Relaxed structures: Fm-3m SrO(100) on P-3m1 SrMg2N2(0001)

5 cells of SrO(100) on 6 of SrMg2N2(0001), with [011] along [11-20]; the film is strained by +2.8% and −1.1% in the plane and −0.3% along its normal. The learned potential PET-MAD placed the film on the substrate, for up to three pairs of terminations. DFT then relaxed up to 6 Å on each side of the interface, with the rest of the substrate held and the rest of the film rigid, and the same atoms of each slab alone.

The interface (36 Mg, 36 N, 35 O and 53 Sr atoms), relaxed in r2SCAN+rVV10:
160
Lattice="3.6027 0 0 0 18.72 0 0 0 50.4" pbc="T T F"
Mg 1.801 1.041 7.698
Mg 3.602 4.161 7.698
Mg 1.801 7.281 7.698
Mg 3.602 10.401 7.698
Mg 1.801 13.521 7.698
Mg 3.602 16.641 7.698
N 0 2.079 8.282
N 1.801 5.199 8.282
N 0 8.319 8.282
N 1.801 11.439 8.282
N 0 14.559 8.282
N 1.801 17.679 8.282
Sr 0.009 0.006 10.052
Sr 1.81 3.126 10.052
Sr 0.009 6.246 10.052
Sr 1.81 9.366 10.052
Sr 0.009 12.486 10.052
Sr 1.81 15.606 10.052
N 1.803 1.04 11.843
N 0.002 4.16 11.843
N 1.803 7.28 11.843
N 0.002 10.4 11.843
N 1.803 13.52 11.843
N 0.002 16.64 11.843
Mg 0 2.08 12.392
Mg 1.801 5.2 12.392
Mg 0 8.32 12.392
Mg 1.801 11.44 12.392
Mg 0 14.56 12.392
Mg 1.801 17.68 12.392
Mg 1.801 1.04 14.046
Mg 0 4.16 14.046
Mg 1.801 7.28 14.046
Mg 0 10.4 14.046
Mg 1.801 13.52 14.046
Mg 0 16.64 14.046
N 0 2.08 14.608
N 1.801 5.2 14.608
N 0 8.32 14.608
N 1.801 11.44 14.608
N 0 14.56 14.608
N 1.801 17.68 14.608
Sr 0 0 16.386
Sr 1.801 3.12 16.386
Sr 0 6.24 16.386
Sr 1.801 9.36 16.386
Sr 0 12.48 16.386
Sr 1.801 15.6 16.386
N 1.801 1.04 18.165
N 0 4.16 18.165
N 1.801 7.28 18.165
N 0 10.4 18.165
N 1.801 13.52 18.165
N 0 16.64 18.165
Mg 0 2.08 18.726
Mg 1.801 5.2 18.726
Mg 0 8.32 18.726
Mg 1.801 11.44 18.726
Mg 0 14.56 18.726
Mg 1.801 17.68 18.726
Mg 0.017 10.378 20.336
Mg 3.597 16.706 20.325
Mg 1.801 1.05 20.447
Mg 1.783 7.215 20.447
Mg 1.787 13.511 20.351
Mg 0.017 4.187 20.47
N 1.802 11.397 20.915
N 3.583 14.552 20.883
N 1.802 17.686 20.894
N 0.003 2.091 21.021
N 1.812 5.195 21.005
N 0.003 8.348 21.006
Sr 1.773 15.672 22.461
Sr 3.545 12.386 22.605
Sr 1.932 9.319 22.654
Sr 1.896 3.142 22.833
Sr 0.006 18.686 22.895
Sr 3.453 6.341 23.057
N 1.751 13.642 24.067
N 3.457 16.52 24.352
Mg 3.565 14.543 24.503
N 1.607 7.313 24.645
N 2.023 0.772 24.695
N 3.456 4.082 24.748
N 3.354 10.69 24.89
Mg 1.623 17.227 25.157
Mg 0.437 1.943 25.295
Mg 1.489 5.247 25.328
Mg 1.576 12.045 25.257
Mg 1.228 9.202 25.415
Sr 3.1 7.285 27.065
Sr 2.926 0.012 27.306
O 1.396 12.808 27.288
O 1.361 16.77 27.303
O 0.96 1.852 27.419
Sr 2.969 3.686 27.439
O 1.299 5.474 27.383
O 1.339 9.182 27.415
Sr 3.028 14.906 27.366
Sr 3.193 10.992 27.51
O 3.06 14.865 29.82
Sr 1.198 1.793 29.925
Sr 1.244 5.544 29.906
O 3.068 7.363 29.924
Sr 1.286 9.146 29.917
Sr 1.284 12.956 29.908
Sr 1.229 16.785 29.877
O 3.009 18.609 29.889
O 3.021 3.64 29.953
O 3.086 11.126 29.972
O 1.248 1.757 32.466
Sr 3.049 3.629 32.466
O 1.248 5.501 32.466
Sr 3.049 7.373 32.466
O 1.248 9.245 32.466
Sr 3.049 11.117 32.466
O 1.248 12.989 32.466
Sr 3.049 14.861 32.466
O 1.248 16.733 32.466
Sr 3.049 18.605 32.466
Sr 1.248 1.757 35.033
O 3.049 3.629 35.033
Sr 1.248 5.501 35.033
O 3.049 7.373 35.033
Sr 1.248 9.245 35.033
O 3.049 11.117 35.033
Sr 1.248 12.989 35.033
O 3.049 14.861 35.033
Sr 1.248 16.733 35.033
O 3.049 18.605 35.033
O 1.248 1.757 37.6
Sr 3.049 3.629 37.6
O 1.248 5.501 37.6
Sr 3.049 7.373 37.6
O 1.248 9.245 37.6
Sr 3.049 11.117 37.6
O 1.248 12.989 37.6
Sr 3.049 14.861 37.6
O 1.248 16.733 37.6
Sr 3.049 18.605 37.6
Sr 1.249 1.759 40.168
O 3.047 3.629 40.169
Sr 1.249 5.503 40.168
O 3.047 7.373 40.169
Sr 1.249 9.247 40.168
O 3.047 11.117 40.169
Sr 1.249 12.991 40.168
O 3.047 14.861 40.169
Sr 1.249 16.735 40.168
O 3.047 18.605 40.169
O 1.246 1.752 42.636
O 1.246 5.496 42.636
O 1.246 9.24 42.636
O 1.246 12.984 42.636
O 1.246 16.728 42.636
Sr 3.048 3.629 42.702
Sr 3.048 7.373 42.702
Sr 3.048 11.117 42.702
Sr 3.048 14.861 42.702
Sr 3.048 18.605 42.702

The strained slab of Fm-3m SrO(100) alone (35 O and 35 Sr atoms), relaxed in r2SCAN+rVV10:
70
Lattice="3.6027 0 0 0 18.72 0 0 0 28.8" pbc="T T F"
Sr 3.039 3.629 6.744
Sr 3.039 7.373 6.744
Sr 3.039 11.117 6.744
Sr 3.039 14.861 6.744
Sr 3.039 18.605 6.744
O 1.237 1.754 6.8
O 1.237 5.498 6.8
O 1.237 9.242 6.8
O 1.237 12.986 6.8
O 1.237 16.73 6.8
O 3.038 3.628 9.249
O 3.038 7.372 9.249
O 3.038 11.116 9.249
O 3.038 14.86 9.249
O 3.038 18.604 9.249
Sr 1.237 1.756 9.275
Sr 1.237 5.5 9.275
Sr 1.237 9.244 9.275
Sr 1.237 12.988 9.275
Sr 1.237 16.732 9.275
O 1.238 1.756 11.833
Sr 3.039 3.628 11.833
O 1.238 5.5 11.833
Sr 3.039 7.372 11.833
O 1.238 9.244 11.833
Sr 3.039 11.116 11.833
O 1.238 12.988 11.833
Sr 3.039 14.86 11.833
O 1.238 16.732 11.833
Sr 3.039 18.604 11.833
Sr 1.238 1.756 14.4
O 3.039 3.628 14.4
Sr 1.238 5.5 14.4
O 3.039 7.372 14.4
Sr 1.238 9.244 14.4
O 3.039 11.116 14.4
Sr 1.238 12.988 14.4
O 3.039 14.86 14.4
Sr 1.238 16.732 14.4
O 3.039 18.604 14.4
O 1.238 1.756 16.968
Sr 3.039 3.628 16.968
O 1.238 5.5 16.968
Sr 3.039 7.372 16.968
O 1.238 9.244 16.968
Sr 3.039 11.116 16.968
O 1.238 12.988 16.968
Sr 3.039 14.86 16.968
O 1.238 16.732 16.968
Sr 3.039 18.604 16.968
Sr 1.239 1.758 19.535
O 3.037 3.628 19.536
Sr 1.239 5.502 19.535
O 3.037 7.373 19.536
Sr 1.239 9.246 19.535
O 3.037 11.117 19.536
Sr 1.239 12.99 19.535
O 3.037 14.861 19.536
Sr 1.239 16.734 19.535
O 3.037 18.605 19.536
O 1.236 1.751 22.004
O 1.236 5.495 22.004
O 1.236 9.239 22.004
O 1.236 12.983 22.004
O 1.236 16.727 22.004
Sr 3.038 3.628 22.069
Sr 3.038 7.372 22.069
Sr 3.038 11.116 22.069
Sr 3.038 14.86 22.069
Sr 3.038 18.604 22.069
